Relaxed point defects in Cu2InAlTe4 (I-4)

Each is one defect in a periodic cell, named by the atoms that it adds and removes. Nearby atoms may have rearranged, and its site needn't be the most stable one. Unless it was free, the lattice is the bulk crystal's, which may come from another functional.

Ru in place of one Cu atom (Al6Cu11In6RuTe24, charge -2, atomic moments summing to 0.8 μB), loosely relaxed in r2SCAN+rVV10:
48
Lattice="3.0532 -9.1595 -6.0909 3.0532 9.1595 -6.0909 9.1595 -3.0532 6.0909" pbc="T T T"
Cu 6.087 -3.029 -9.156
Te 4.467 -4.467 -7.726
Te 7.702 -1.632 -7.699
Te 4.47 1.649 -7.711
In 6.039 -6.103 -6.055
Cu 9.152 -3.017 -6.081
In 6.087 0.005 -6.108
In 13.241 -0.863 -5.355
Te 4.448 4.557 -4.562
Te 7.758 -4.494 -4.499
Te 13.885 -4.436 -4.519
Te 4.418 -1.582 -4.495
Te 10.577 -1.556 -4.508
Te 7.741 1.635 -4.542
Te 4.44 -7.676 -4.405
Cu 8.96 6.006 -3.311
Al 6.099 -3.045 -3.062
Cu 9.144 0.04 -3.061
Al 6.07 3.081 -3.09
Al 6.187 -9.05 -2.96
Cu 9.023 -6.186 -2.98
Cu 3.07 -6.008 -2.978
Al 12.11 -3.105 -3.037
Cu 2.971 0.027 -3.048
Te 10.695 -4.757 -1.578
Te 7.537 -1.367 -1.608
Te 4.607 1.442 -1.624
Te 10.728 1.473 -1.619
Te 7.509 4.738 -1.629
Te 4.704 -4.665 -1.536
Te 1.244 -1.172 -1.546
Te 7.749 -7.752 -1.407
In 2.941 -2.935 -0.17
Cu 6.179 -6.24 -0.138
Cu 12.222 0.065 -0.074
Ru 11.953 -11.825 -0.008
Cu 12.221 -6.11 -0.022
In 9.13 -3.041 -0.012
Cu 6.069 0.04 -0.032
In 9.142 3.13 0.018
Te 7.449 -4.703 1.474
Te 4.578 -1.396 1.483
Te 10.838 -1.402 1.49
Te 7.457 1.511 1.54
Te 10.818 -7.421 1.668
Al 9.132 0.007 2.932
Al 9.111 -5.996 3.049
Te 7.503 -1.606 4.048

Ru in place of one Cu atom (Al6Cu11In6RuTe24, atomic moments summing to 2.4 μB), loosely relaxed in r2SCAN+rVV10:
48
Lattice="3.0532 -9.1595 -6.0909 3.0532 9.1595 -6.0909 9.1595 -3.0532 6.0909" pbc="T T T"
Cu 6.106 -3.051 -9.132
Al 9.169 -0.015 -9.129
Ru 6.096 3.048 -9.147
Te 4.506 -4.455 -7.682
Te 7.706 -1.655 -7.678
Te 4.448 1.623 -7.637
In 6.12 -6.124 -6.111
Cu 9.154 -3.061 -6.094
Cu 3.068 -3.032 -6.115
In 6.102 -0.012 -6.076
In 12.199 0 -6.103
Cu 9.185 3.045 -6.06
In 6.117 6.109 -6.075
Te 4.472 -7.768 -4.558
Te 7.759 -4.513 -4.51
Te 13.863 -4.51 -4.504
Te 4.448 -1.613 -4.494
Te 10.549 -1.606 -4.51
Te 7.767 1.599 -4.499
Te 4.451 4.51 -4.496
Al 6.121 -3.054 -3.054
Al 12.192 -3.069 -3.061
Al 6.113 3.054 -3.055
Cu 9.145 -6.118 -3.047
Cu 3.059 -0.001 -3.043
Cu 9.167 -0.001 -3.046
Al 12.2 3.071 -3.037
Cu 9.147 6.118 -3.043
Te 10.758 -10.813 -1.594
Te 7.546 -7.504 -1.588
Te 10.749 -4.717 -1.596
Te 1.462 -1.404 -1.588
Te 7.564 -1.4 -1.59
Te 4.678 1.391 -1.605
Te 10.762 1.401 -1.589
Te 7.552 4.711 -1.591
Te 4.699 -4.694 -1.549
In 9.164 -3.053 -0.003
Cu 6.123 0.002 -0.01
Cu 12.188 0.016 0.025
In 9.152 3.052 -0.005
Cu 12.192 6.073 -0.024
Te 10.783 -7.505 1.533
Te 7.5 -4.636 1.596
Te 10.811 -1.455 1.597
Te 4.721 -1.436 1.583
Te 7.503 1.449 1.589
Al 9.157 0 3.046

Ru in place of one Cu atom (Al6Cu11In6RuTe24, charge +2, atomic moments summing to 0.8 μB), relaxed in r2SCAN+rVV10:
48
Lattice="3.0532 -9.1595 -6.0909 3.0532 9.1595 -6.0909 9.1595 -3.0532 6.0909" pbc="T T T"
Cu 6.132 -3.047 -9.136
Al 9.173 -0.038 -9.059
Cu 6.077 3.07 -9.114
Te 4.487 -4.421 -7.706
Te 4.516 1.674 -7.65
Te 7.682 -1.659 -7.632
In 6.114 -6.074 -6.134
Cu 9.13 -3.091 -6.068
In 12.185 -0.014 -6.053
Cu 9.137 3.027 -6.115
Cu 3.058 3.074 -6.084
In 6.081 0.006 -6.034
In 6.137 6.089 -6.048
Te 7.742 -4.521 -4.481
Te 13.942 -4.464 -4.53
Te 4.411 -1.624 -4.479
Te 10.533 -1.628 -4.499
Te 7.768 1.605 -4.493
Te 4.451 4.504 -4.491
Te 4.448 -7.691 -4.447
Cu 3.046 0.018 -3.056
Al 12.154 3.023 -3.115
Cu 9.111 6.069 -3.089
Cu 9.161 -6.111 -3.045
Al 6.1 -3.049 -3.032
Al 12.214 -3.001 -3.013
Cu 9.155 -0.005 -3.047
Al 6.113 3.044 -3.035
Te 10.723 -10.855 -1.647
Te 7.574 -7.497 -1.585
Te 4.65 -4.719 -1.592
Te 10.78 -4.711 -1.616
Te 1.444 -1.426 -1.634
Te 7.55 -1.386 -1.593
Te 4.648 1.389 -1.586
Te 10.772 1.379 -1.606
Te 7.543 4.718 -1.579
Cu 12.199 -6.107 -0.01
In 9.159 -3.05 -0.035
Ru 0.052 0.042 -0.045
Cu 6.12 0.019 -0.004
In 9.175 3.045 -0.039
Te 7.481 -4.654 1.533
Te 10.824 -7.563 1.568
Te 10.824 -1.461 1.555
Te 4.717 -1.411 1.589
Te 7.511 1.468 1.581
Al 9.192 0.007 2.995

Pt in place of one Cu atom (Al16Cu31In16PtTe64, charge -1), relaxed in r2SCAN+rVV10:
128
Lattice="0 -12.2127 -12.1818 -12.2127 0 -12.1818 12.2127 0 -12.1818" pbc="T T T"
Al -3.055 -12.202 -33.472
Pt -0.002 -9.167 -33.492
Te -1.658 -10.537 -32.011
In -0.042 -12.2 -30.49
Cu -3.074 -9.153 -30.417
Cu 3.081 -9.177 -30.421
Te 1.645 -10.631 -28.87
Te -1.64 -7.698 -28.868
Te -4.455 -10.618 -28.849
Al -6.11 -9.168 -27.408
Al 0.004 -9.164 -27.425
Cu -3.049 -6.112 -27.406
Cu 3.056 -6.104 -27.399
Te -7.54 -10.824 -25.959
Te 4.668 -10.822 -25.951
Te -1.434 -10.823 -25.949
Te -4.666 -7.504 -25.948
Te 1.442 -7.505 -25.948
Te -1.443 -4.711 -25.944
Cu 6.117 -12.206 -24.353
In -3.053 -9.167 -24.378
In 3.062 -9.158 -24.375
Cu -6.116 -6.12 -24.352
Cu 0.002 -6.109 -24.355
In -3.05 -3.051 -24.36
In -9.179 -9.21 -24.345
Te -10.833 -10.806 -22.788
Te -4.706 -10.764 -22.773
Te 1.408 -10.76 -22.772
Te 7.522 -10.754 -22.775
Te -7.521 -7.569 -22.775
Te -1.403 -7.563 -22.772
Te 4.712 -7.558 -22.771
Te -4.71 -4.662 -22.773
Te 1.399 -4.65 -22.773
Te -1.408 -1.446 -22.762
Cu -6.111 -9.162 -21.319
Cu 0.003 -9.162 -21.315
Cu 6.117 -9.161 -21.317
Al -9.158 -6.124 -21.289
Al -3.056 -6.11 -21.315
Al 3.055 -6.102 -21.323
Cu 6.111 -3.055 -21.31
Cu -0.002 -3.048 -21.314
Te -7.721 -10.56 -19.865
Te -1.608 -10.56 -19.857
Te 4.501 -10.554 -19.854
Te -4.497 -7.77 -19.854
Te 1.613 -7.763 -19.858
Te 7.731 -7.768 -19.864
Te -7.71 -4.44 -19.853
Te -1.614 -4.448 -19.856
Te 4.491 -4.443 -19.855
Te -4.504 -1.675 -19.855
Te 1.606 -1.648 -19.857
Te -10.555 -7.794 -19.833
Cu -3.052 -9.165 -18.263
Cu 3.056 -9.16 -18.263
In -12.161 -6.131 -18.302
In -6.112 -6.108 -18.277
In -0.001 -6.106 -18.279
In 6.116 -6.113 -18.298
Cu -9.155 -3.056 -18.258
Cu -3.054 -3.055 -18.261
Cu 9.175 -3.068 -18.266
Cu 3.045 -3.046 -18.269
In -6.097 -0.005 -18.277
Te -4.459 -10.618 -16.685
Te 1.653 -10.611 -16.68
Te -7.758 -7.707 -16.67
Te -1.65 -7.711 -16.681
Te 4.461 -7.704 -16.685
Te -10.556 -4.497 -16.666
Te -4.456 -4.508 -16.682
Te 1.653 -4.506 -16.681
Te 7.761 -4.511 -16.682
Te -7.756 -1.601 -16.679
Te -1.653 -1.613 -16.669
Te 4.457 -1.601 -16.684
Al -6.104 -9.156 -15.228
Al 0.001 -9.161 -15.213
Cu -3.055 -6.109 -15.231
Cu 3.053 -6.111 -15.226
Al -12.206 -3.057 -15.226
Al -6.104 -3.055 -15.224
Al -0.006 -3.055 -15.227
Al 6.108 -3.056 -15.23
Cu -9.158 -0.002 -15.227
Cu -3.051 -0.008 -15.218
Cu 3.052 -0.006 -15.225
Te -1.455 -10.808 -13.759
Te -4.673 -7.5 -13.779
Te 1.456 -7.513 -13.759
Te -7.546 -4.711 -13.761
Te -1.44 -4.719 -13.775
Te 4.665 -4.714 -13.766
Te -10.773 -1.394 -13.773
Te -4.662 -1.399 -13.76
Te 1.448 -1.405 -13.761
Te 7.55 -1.398 -13.765
In -3.034 -9.113 -12.164
Cu -6.1 -6.104 -12.173
Cu 0.01 -6.095 -12.191
In -3.051 -3.066 -12.193
In 3.052 -3.066 -12.176
In -9.157 -3.044 -12.193
Cu -6.108 -0.005 -12.175
Cu 0.007 -0.004 -12.172
Cu 12.199 -0.022 -12.191
Te -1.379 -7.523 -10.605
Te 1.406 -4.668 -10.579
Te -4.715 -4.644 -10.588
Te -7.491 -1.468 -10.59
Te -1.394 -1.461 -10.591
Te 4.711 -1.449 -10.593
Al -3.038 -6.109 -9.162
Al -9.168 -0.002 -9.165
Cu 0.005 -3.065 -9.131
Cu 6.105 -3.057 -9.139
Al -3.049 -0.007 -9.142
Al 3.06 -0.001 -9.133
Te -1.596 -4.468 -7.669
Te -4.48 -1.67 -7.674
Te 1.618 -1.664 -7.674
In -6.106 -0.003 -6.117
In 0.006 -0.006 -6.097
Te -1.651 -1.602 -4.497
Cu -3.052 0 -3.043

Pt in place of one Cu atom (Al16Cu31In16PtTe64, atomic moments summing to 0.7 μB), relaxed in r2SCAN+rVV10:
128
Lattice="0 -12.2127 -12.1818 -12.2127 0 -12.1818 12.2127 0 -12.1818" pbc="T T T"
Te -1.687 -10.58 -32.06
In -0.029 -12.207 -30.492
Te -4.452 -10.619 -28.857
Te 1.633 -10.61 -28.886
Te -1.637 -7.707 -28.885
Cu -9.16 -12.209 -27.4
Cu 3.037 -12.206 -27.423
Cu 9.161 -12.195 -27.386
Al -6.107 -9.162 -27.403
Al -0.001 -9.159 -27.412
Al 6.1 -9.159 -27.405
Cu -3.042 -6.113 -27.42
Cu 3.047 -6.104 -27.407
Te 4.648 -10.819 -25.957
Te -4.654 -7.5 -25.955
Te -7.548 -10.818 -25.941
Te -1.439 -10.819 -25.945
Te 1.439 -7.5 -25.945
Te -1.443 -4.715 -25.949
Cu 6.096 -12.205 -24.363
In -3.051 -9.159 -24.368
In 3.051 -9.16 -24.367
Cu -6.103 -6.113 -24.363
Cu -0.003 -6.107 -24.352
Cu 6.102 -6.111 -24.356
In -9.17 -9.19 -24.326
In 9.17 -9.134 -24.322
Cu -0.014 -0.009 -24.344
Te -4.705 -10.758 -22.768
Te 1.402 -10.761 -22.765
Te 7.493 -10.761 -22.772
Te -7.5 -7.558 -22.775
Te -1.403 -7.559 -22.766
Te 4.701 -7.56 -22.768
Te -4.71 -4.658 -22.774
Te 1.395 -4.653 -22.767
Te -1.419 -1.461 -22.765
Te -10.786 -10.837 -22.736
Cu -6.109 -9.16 -21.313
Cu 0 -9.16 -21.314
Cu 6.101 -9.16 -21.312
Pt 12.205 -9.17 -21.325
Al -3.057 -6.107 -21.315
Al 3.052 -6.104 -21.313
Al 9.115 -6.06 -21.294
Cu -0.009 -3.055 -21.313
Cu 6.107 -3.055 -21.299
Al 3.096 -0.051 -21.299
Te -1.612 -10.552 -19.852
Te -4.497 -7.767 -19.851
Te 1.61 -7.767 -19.853
Te -10.54 -7.747 -19.892
Te -7.709 -10.563 -19.849
Te 4.494 -10.554 -19.847
Te 7.702 -7.758 -19.849
Te -7.704 -4.423 -19.837
Te -1.617 -4.45 -19.848
Te 4.489 -4.443 -19.842
Te -4.519 -1.691 -19.835
Te 1.606 -1.674 -19.843
Cu -9.155 -9.16 -18.269
Cu -3.053 -9.159 -18.258
Cu 3.05 -9.161 -18.257
Cu 9.144 -9.156 -18.261
In -6.106 -6.108 -18.274
In -0.003 -6.11 -18.275
In 6.093 -6.104 -18.261
Cu -3.055 -3.064 -18.246
Cu 3.043 -3.06 -18.245
Cu -9.162 -3.047 -18.246
Cu 9.166 -3.043 -18.244
Te -4.452 -10.605 -16.669
Te 1.649 -10.612 -16.673
Te -7.769 -7.704 -16.68
Te -1.651 -7.712 -16.672
Te 4.445 -7.712 -16.667
Te -10.569 -4.504 -16.676
Te -4.456 -4.517 -16.664
Te 1.648 -4.524 -16.661
Te 7.759 -4.505 -16.675
Te -7.761 -1.597 -16.664
Te -1.651 -1.607 -16.674
Te 4.45 -1.6 -16.674
Al 0 -9.161 -15.214
Cu -3.057 -6.12 -15.217
Cu 3.043 -6.122 -15.203
Al -6.107 -3.055 -15.22
Al -0.002 -3.06 -15.22
Al 6.105 -3.052 -15.224
Al 12.21 -3.049 -15.221
Cu -3.048 -0.006 -15.222
Te -4.667 -7.509 -13.756
Te -7.554 -4.72 -13.769
Te -1.447 -4.726 -13.758
Te 4.664 -4.715 -13.765
Te -10.77 -1.385 -13.755
Te -4.658 -1.393 -13.766
Te 1.438 -1.39 -13.768
Te 7.544 -1.389 -13.762
Te -1.445 -10.798 -13.733
Te 1.44 -7.522 -13.729
Cu 0.004 -6.104 -12.159
In -9.161 -3.059 -12.189
In -3.05 -3.054 -12.185
In 9.153 -3.06 -12.194
In 3.058 -3.045 -12.198
Cu -6.1 0.001 -12.175
Cu 0.002 0.001 -12.168
Te -1.429 -7.486 -10.55
Te -4.732 -4.635 -10.597
Te 1.412 -4.644 -10.588
Te -7.48 -1.477 -10.598
Te -1.399 -1.454 -10.585
Te 4.706 -1.449 -10.592
Al 3.095 -6.067 -9.145
Cu 0.004 -3.054 -9.131
Cu 6.102 -3.056 -9.144
Al -3.053 0 -9.132
Al 3.055 -0.002 -9.13
Al 9.107 -0.044 -9.139
Te -1.611 -4.433 -7.658
Te -4.491 -1.661 -7.663
Te 1.613 -1.66 -7.667
In 0.026 -6.118 -6.133
In -6.097 -0.002 -6.082
In 0 0 -6.093
In 6.103 -0.003 -6.089
Te -1.654 -1.582 -4.477

Pt in place of one Cu atom (Al16Cu31In16PtTe64, charge +1, atomic moments summing to 1.5 μB), relaxed in r2SCAN+rVV10:
128
Lattice="0 -12.2127 -12.1818 -12.2127 0 -12.1818 12.2127 0 -12.1818" pbc="T T T"
Te -1.665 -10.557 -32.044
Cu 3.067 -9.165 -30.443
Te -4.449 -10.623 -28.861
Te 1.645 -10.617 -28.88
Te -1.647 -7.706 -28.879
Cu -9.158 -12.209 -27.395
Cu 3.045 -12.211 -27.417
Cu 9.161 -12.204 -27.392
Al 0.001 -9.161 -27.417
Al 6.103 -9.166 -27.41
Cu -3.047 -6.113 -27.415
Cu 3.051 -6.104 -27.402
Te 4.656 -10.825 -25.953
Te -4.658 -7.499 -25.951
Te -1.439 -4.722 -25.951
Te -7.541 -10.821 -25.944
Te -1.438 -10.822 -25.949
Te 1.44 -7.501 -25.948
Cu 0.002 -12.211 -24.353
In -9.158 -9.173 -24.352
In -3.05 -9.162 -24.374
In 3.052 -9.162 -24.373
In 9.161 -9.154 -24.351
Cu -6.099 -6.111 -24.357
Cu -0.001 -6.113 -24.354
Cu 6.102 -6.11 -24.355
In 3.052 -3.062 -24.369
Cu -0.009 -0.009 -24.342
Te -4.707 -10.759 -22.77
Te 1.398 -10.76 -22.769
Te 7.49 -10.759 -22.774
Te -7.492 -7.565 -22.771
Te -1.397 -7.563 -22.769
Te 4.707 -7.561 -22.771
Te -4.711 -4.654 -22.768
Te 1.393 -4.658 -22.77
Te -1.407 -1.47 -22.768
Te -10.767 -10.838 -22.744
Al -3.051 -12.211 -21.318
Cu -6.101 -9.164 -21.31
Cu 0.001 -9.161 -21.313
Cu 6.101 -9.16 -21.312
Al -3.052 -6.11 -21.319
Al 3.051 -6.108 -21.319
Al 9.109 -6.053 -21.297
Cu -6.107 -3.057 -21.313
Cu -0.005 -3.064 -21.312
Cu 6.108 -3.055 -21.295
Al 3.104 -0.056 -21.302
Te -7.709 -10.561 -19.853
Te -1.61 -10.551 -19.853
Te 4.492 -10.551 -19.853
Te -10.554 -7.765 -19.863
Te -4.49 -7.773 -19.853
Te 1.613 -7.771 -19.854
Te 7.706 -7.761 -19.853
Te 1.61 -1.679 -19.851
Te -1.615 -4.452 -19.85
Te -7.714 -4.433 -19.839
Te 4.489 -4.446 -19.85
Te -4.499 -1.681 -19.84
In 0.001 -12.211 -18.281
Cu -3.048 -9.161 -18.258
Cu 3.051 -9.162 -18.259
Cu 9.143 -9.154 -18.26
In -6.094 -6.108 -18.285
In 0 -6.114 -18.282
In 6.098 -6.104 -18.273
Cu 3.049 -3.063 -18.252
In -0.014 -0.003 -18.309
Cu -3.051 -3.065 -18.248
Cu -9.159 -3.046 -18.248
Cu 9.163 -3.045 -18.25
Te -4.448 -10.611 -16.676
Te 1.656 -10.615 -16.674
Te -7.765 -7.697 -16.681
Te -1.654 -7.708 -16.673
Te 4.445 -7.71 -16.674
Te -10.559 -4.503 -16.674
Te -4.447 -4.516 -16.668
Te 1.654 -4.521 -16.67
Te 7.763 -4.508 -16.679
Te -7.762 -1.594 -16.669
Te -1.654 -1.606 -16.675
Te 4.448 -1.602 -16.68
Al 0.002 -9.162 -15.227
Al 6.107 -9.156 -15.228
Cu -3.053 -6.117 -15.211
Cu 3.049 -6.119 -15.209
Al -6.104 -3.054 -15.227
Al 0.004 -3.062 -15.224
Al 6.106 -3.055 -15.232
Cu -3.049 -0.005 -15.222
Te -4.67 -7.505 -13.761
Te -7.548 -4.718 -13.767
Te -1.444 -4.728 -13.752
Te 4.668 -4.72 -13.764
Te -10.767 -1.386 -13.753
Te -4.66 -1.391 -13.766
Te 1.439 -1.389 -13.769
Te 7.545 -1.391 -13.763
Te -1.438 -10.812 -13.743
Te 1.44 -7.514 -13.741
Cu 0.008 -6.109 -12.155
In 9.153 -3.066 -12.207
In -3.048 -3.048 -12.187
In 3.059 -3.047 -12.206
Cu -6.098 0 -12.174
Cu 6.097 -0.002 -12.178
Te -1.446 -7.488 -10.556
Te -4.739 -4.628 -10.6
Te 1.405 -4.641 -10.584
Te -7.471 -1.481 -10.601
Te 4.71 -1.457 -10.587
Te -1.393 -1.45 -10.587
Pt 0.001 -9.166 -9.171
Al 3.083 -6.083 -9.158
Al 9.127 -0.028 -9.16
Cu 0.005 -3.046 -9.128
Al 3.053 -0.001 -9.137
Te -1.611 -4.429 -7.665
Te -4.489 -1.661 -7.668
Te 1.616 -1.659 -7.667
In 0.013 -6.106 -6.124
In -6.099 -0.005 -6.092
In 6.1 -0.003 -6.103
Te -1.655 -1.587 -4.486
Al -0.004 -3.048 -3.043

Fe in place of one Cu atom (Al6Cu11FeIn6Te24, charge +1, atomic moments summing to 3.6 μB), relaxed in r2SCAN+rVV10:
48
Lattice="3.0532 -9.1595 -6.0909 3.0532 9.1595 -6.0909 9.1595 -3.0532 6.0909" pbc="T T T"
Cu 6.106 -3.055 -9.139
Al 9.193 -0.035 -9.102
Te 4.496 -4.446 -7.691
Te 7.709 -1.675 -7.679
Te 4.467 1.607 -7.662
In 6.136 -6.068 -6.129
Cu 9.165 -3.062 -6.092
Cu 3.07 -3.036 -6.103
In 6.152 -0.022 -6.063
In 12.195 -0.049 -6.121
Cu 9.16 3.038 -6.081
In 6.068 6.122 -6.054
Te 4.505 -7.745 -4.527
Te 7.777 -4.507 -4.501
Te 13.868 -4.516 -4.514
Te 4.445 -1.589 -4.506
Te 10.543 -1.606 -4.501
Te 7.763 1.612 -4.487
Te 4.44 4.49 -4.492
Fe 3.04 -6.112 -3.063
Al 12.187 -3.093 -3.082
Al 6.136 -3.026 -3.081
Cu 9.156 -6.12 -3.039
Cu 3.053 0.007 -3.044
Cu 9.158 0 -3.043
Al 6.103 3.054 -3.032
Al 12.171 3.083 -3.015
Cu 9.155 6.101 -3.044
Te 10.776 -10.821 -1.611
Te 7.56 -7.504 -1.575
Te 4.685 -4.668 -1.577
Te 10.753 -4.716 -1.587
Te 1.454 -1.388 -1.589
Te 7.554 -1.392 -1.587
Te 4.655 1.389 -1.585
Te 10.753 1.395 -1.585
Te 7.557 4.709 -1.589
In 9.159 -3.048 -0.006
Cu 6.109 0 0
Cu 12.202 0.011 0.004
In 9.144 3.049 -0.002
Cu 12.196 6.096 -0.006
Te 10.767 -7.513 1.558
Te 7.497 -4.646 1.576
Te 4.72 -1.457 1.582
Te 10.82 -1.457 1.579
Te 7.497 1.447 1.588
Al 9.165 0.002 3.024

Fe in place of one Cu atom (Al6Cu11FeIn6Te24, charge +3, atomic moments summing to 3.6 μB), loosely relaxed in r2SCAN+rVV10:
48
Lattice="3.0532 -9.1595 -6.0909 3.0532 9.1595 -6.0909 9.1595 -3.0532 6.0909" pbc="T T T"
Cu 6.102 -3.066 -9.148
Al 9.208 -0.05 -9.067
Te 4.508 -4.439 -7.69
Te 7.699 -1.694 -7.685
Te 4.495 1.646 -7.662
In 6.146 -6.063 -6.116
Cu 9.164 -3.064 -6.101
Cu 3.071 -3.037 -6.115
In 12.187 -0.067 -6.118
Cu 9.154 3.03 -6.094
In 6.164 -0.034 -6.043
In 6.051 6.135 -6.029
Te 4.508 -7.763 -4.517
Te 7.791 -4.504 -4.503
Te 13.887 -4.513 -4.515
Te 4.433 -1.597 -4.509
Te 10.535 -1.615 -4.5
Te 7.769 1.62 -4.492
Te 4.432 4.478 -4.495
Fe 3.043 -6.101 -3.091
Cu 9.165 -6.118 -3.052
Al 12.196 -3.09 -3.074
Al 6.139 -3.023 -3.078
Cu 3.047 0.007 -3.057
Cu 9.143 -0.008 -3.055
Cu 9.15 6.096 -3.052
Al 6.102 3.054 -3.009
Al 12.151 3.095 -2.98
Te 10.772 -10.834 -1.62
Te 7.579 -7.485 -1.581
Te 4.661 -4.685 -1.581
Te 10.753 -4.719 -1.59
Te 1.462 -1.369 -1.591
Te 7.557 -1.386 -1.585
Te 4.642 1.377 -1.59
Te 10.733 1.378 -1.592
Te 7.569 4.719 -1.587
In 9.159 -3.047 0.011
Cu 6.108 0.006 -0.008
Cu 12.194 0.016 -0.004
In 9.145 3.046 0.017
Cu 12.193 6.094 -0.011
Te 10.757 -7.487 1.551
Te 7.484 -4.65 1.565
Te 10.83 -1.451 1.572
Te 4.735 -1.446 1.573
Te 7.495 1.442 1.584
Al 9.168 0.004 3.039

Fe in place of one Cu atom (Al6Cu11FeIn6Te24, charge -1, atomic moments summing to 2.1 μB), relaxed in r2SCAN+rVV10:
48
Lattice="3.0532 -9.1595 -6.0909 3.0532 9.1595 -6.0909 9.1595 -3.0532 6.0909" pbc="T T T"
Cu 6.126 -3.063 -9.119
Al 9.144 0.008 -9.14
Cu 6.097 3.053 -9.132
Te 4.489 -4.454 -7.692
Te 7.714 -1.652 -7.666
Te 4.499 1.663 -7.666
In 6.102 -6.102 -6.06
Cu 3.055 -3.073 -6.082
Cu 9.188 -3.038 -6.101
In 6.102 -0.002 -6.079
Cu 9.144 3.048 -6.069
Te 4.405 -7.732 -4.501
Te 7.796 -4.466 -4.509
Te 13.874 -4.508 -4.469
Te 4.452 -1.621 -4.498
Te 10.566 -1.604 -4.497
Te 7.759 1.604 -4.492
Te 4.455 4.499 -4.499
Al 6.129 -3.062 -3.05
Cu 3.066 0.024 -3.075
Cu 9.144 6.094 -3.054
Cu 9.145 -6.095 -3.042
Al 12.204 -3.045 -3.033
Cu 9.167 -0.003 -3.041
Al 6.096 3.054 -3.045
Te 10.79 -10.857 -1.625
Te 7.496 -7.462 -1.612
Te 4.701 -4.745 -1.62
Te 10.773 -4.724 -1.584
Te 1.431 -1.358 -1.633
Te 7.547 -1.389 -1.584
Te 4.66 1.398 -1.595
Te 10.766 1.412 -1.6
Te 7.552 4.698 -1.591
In 9.16 -9.145 -0.062
In 3.063 -3.055 -0.06
In 9.162 -3.054 -0.013
Cu 6.08 -0.011 0
Cu 12.216 0.029 -0.011
In 9.143 3.033 0.039
Fe 12.195 6.076 0
Te 10.81 -7.542 1.605
Te 7.491 -4.653 1.567
Te 4.697 -1.442 1.603
Te 10.823 -1.433 1.555
Te 7.464 1.416 1.611
Al 9.15 -6.094 3.027
Al 9.165 -0.011 3.031

Fe in place of one Cu atom (Al6Cu11FeIn6Te24, charge -3, atomic moments summing to 2.2 μB), loosely relaxed in r2SCAN+rVV10:
48
Lattice="3.0532 -9.1595 -6.0909 3.0532 9.1595 -6.0909 9.1595 -3.0532 6.0909" pbc="T T T"
Cu 6.116 -3.11 -9.067
Te 7.734 -1.644 -7.688
Te 4.5 1.69 -7.659
Te 4.511 -4.521 -7.644
Cu 3.099 -3.087 -6.054
Cu 9.283 -2.936 -6.148
In 6.098 -0.011 -6.096
Fe 15.197 -3.155 -5.973
Cu 9.094 3.026 -5.984
In 6.176 -6.085 -5.932
Te 4.36 -7.757 -4.518
Te 7.943 -4.34 -4.514
Te 10.654 -1.543 -4.513
Te 4.439 4.508 -4.5
Te 13.806 -4.573 -4.391
Te 4.481 -1.634 -4.45
Te 7.729 1.586 -4.435
Al 6.078 -9.137 -3.093
Cu 3.046 -6.104 -3.054
Cu 3.066 0.053 -3.079
Cu 9.135 -6.035 -2.996
Al 6.206 -3.067 -3.04
Al 12.194 -3.02 -3.027
Cu 9.222 -0.005 -3.023
Al 6.059 3.093 -3.038
Te 7.336 -7.333 -1.692
Te 4.827 -4.826 -1.693
Te 1.349 -1.25 -1.672
Te 7.534 4.762 -1.675
Te 7.574 -1.358 -1.554
Te 4.664 1.413 -1.581
Te 10.823 1.449 -1.625
Te 10.809 -4.721 -1.541
In 9.184 -9.089 -0.306
In 3.013 -3.107 -0.271
In 9.16 -3.072 0.009
Cu 6.052 -0.023 0.024
Cu 12.214 0.051 -0.019
In 8.994 2.943 0.057
Te 4.601 -1.477 1.545
Te 10.828 -1.403 1.536
Te 10.823 -7.544 1.597
Te 7.488 -4.693 1.566
Te 7.346 1.287 1.812
Al 9.202 -6.095 3.02
Cu 6.089 -3.04 2.955
Al 9.151 -0.072 3.099
Te 7.809 -1.854 4.432

Fe in place of one Cu atom (Al6Cu11FeIn6Te24, charge -2, atomic moments summing to 1.6 μB), relaxed in r2SCAN+rVV10:
48
Lattice="3.0532 -9.1595 -6.0909 3.0532 9.1595 -6.0909 9.1595 -3.0532 6.0909" pbc="T T T"
Fe 6.083 -0.068 -12.121
Cu 6.118 -3.07 -9.124
Te 4.51 -4.482 -7.694
Te 7.723 -1.661 -7.686
Te 4.489 1.69 -7.674
Cu 3.109 -3.066 -6.098
Cu 9.213 -2.997 -6.117
In 6.098 -0.001 -6.115
Cu 9.12 3.049 -6.06
In 6.163 -6.078 -6
Te 4.4 -7.748 -4.506
Te 13.828 -4.543 -4.464
Te 7.878 -4.392 -4.456
Te 4.468 -1.614 -4.484
Te 10.592 -1.59 -4.506
Te 7.745 1.603 -4.485
Te 4.428 4.495 -4.52
Al 6.085 -9.159 -3.068
Cu 3.043 -6.103 -3.059
Cu 3.057 0.027 -3.067
Al 6.089 3.079 -3.056
Cu 9.137 -6.073 -2.976
Al 6.154 -3.034 -3.038
Al 12.223 -3.039 -3.046
Cu 9.19 0.004 -3.046
Te 7.515 4.766 -1.659
Te 7.464 -7.466 -1.601
Te 4.704 -4.733 -1.63
Te 10.805 -4.707 -1.565
Te 1.421 -1.352 -1.625
Te 7.567 -1.361 -1.568
Te 4.672 1.409 -1.613
Te 10.815 1.408 -1.634
In 9.181 -9.151 -0.099
In 3.031 -3.07 -0.08
In 9.16 -3.063 -0.007
Cu 6.068 -0.003 -0.005
Cu 12.196 0.017 -0.008
In 9.028 2.967 0.011
Te 10.843 -7.54 1.553
Te 7.5 -4.679 1.575
Te 4.671 -1.452 1.559
Te 10.801 -1.424 1.572
Te 7.372 1.347 1.733
Al 9.19 -6.121 3.017
Cu 6.105 -3.044 2.998
Al 9.129 -0.027 3.075
Te 7.75 -1.76 4.489
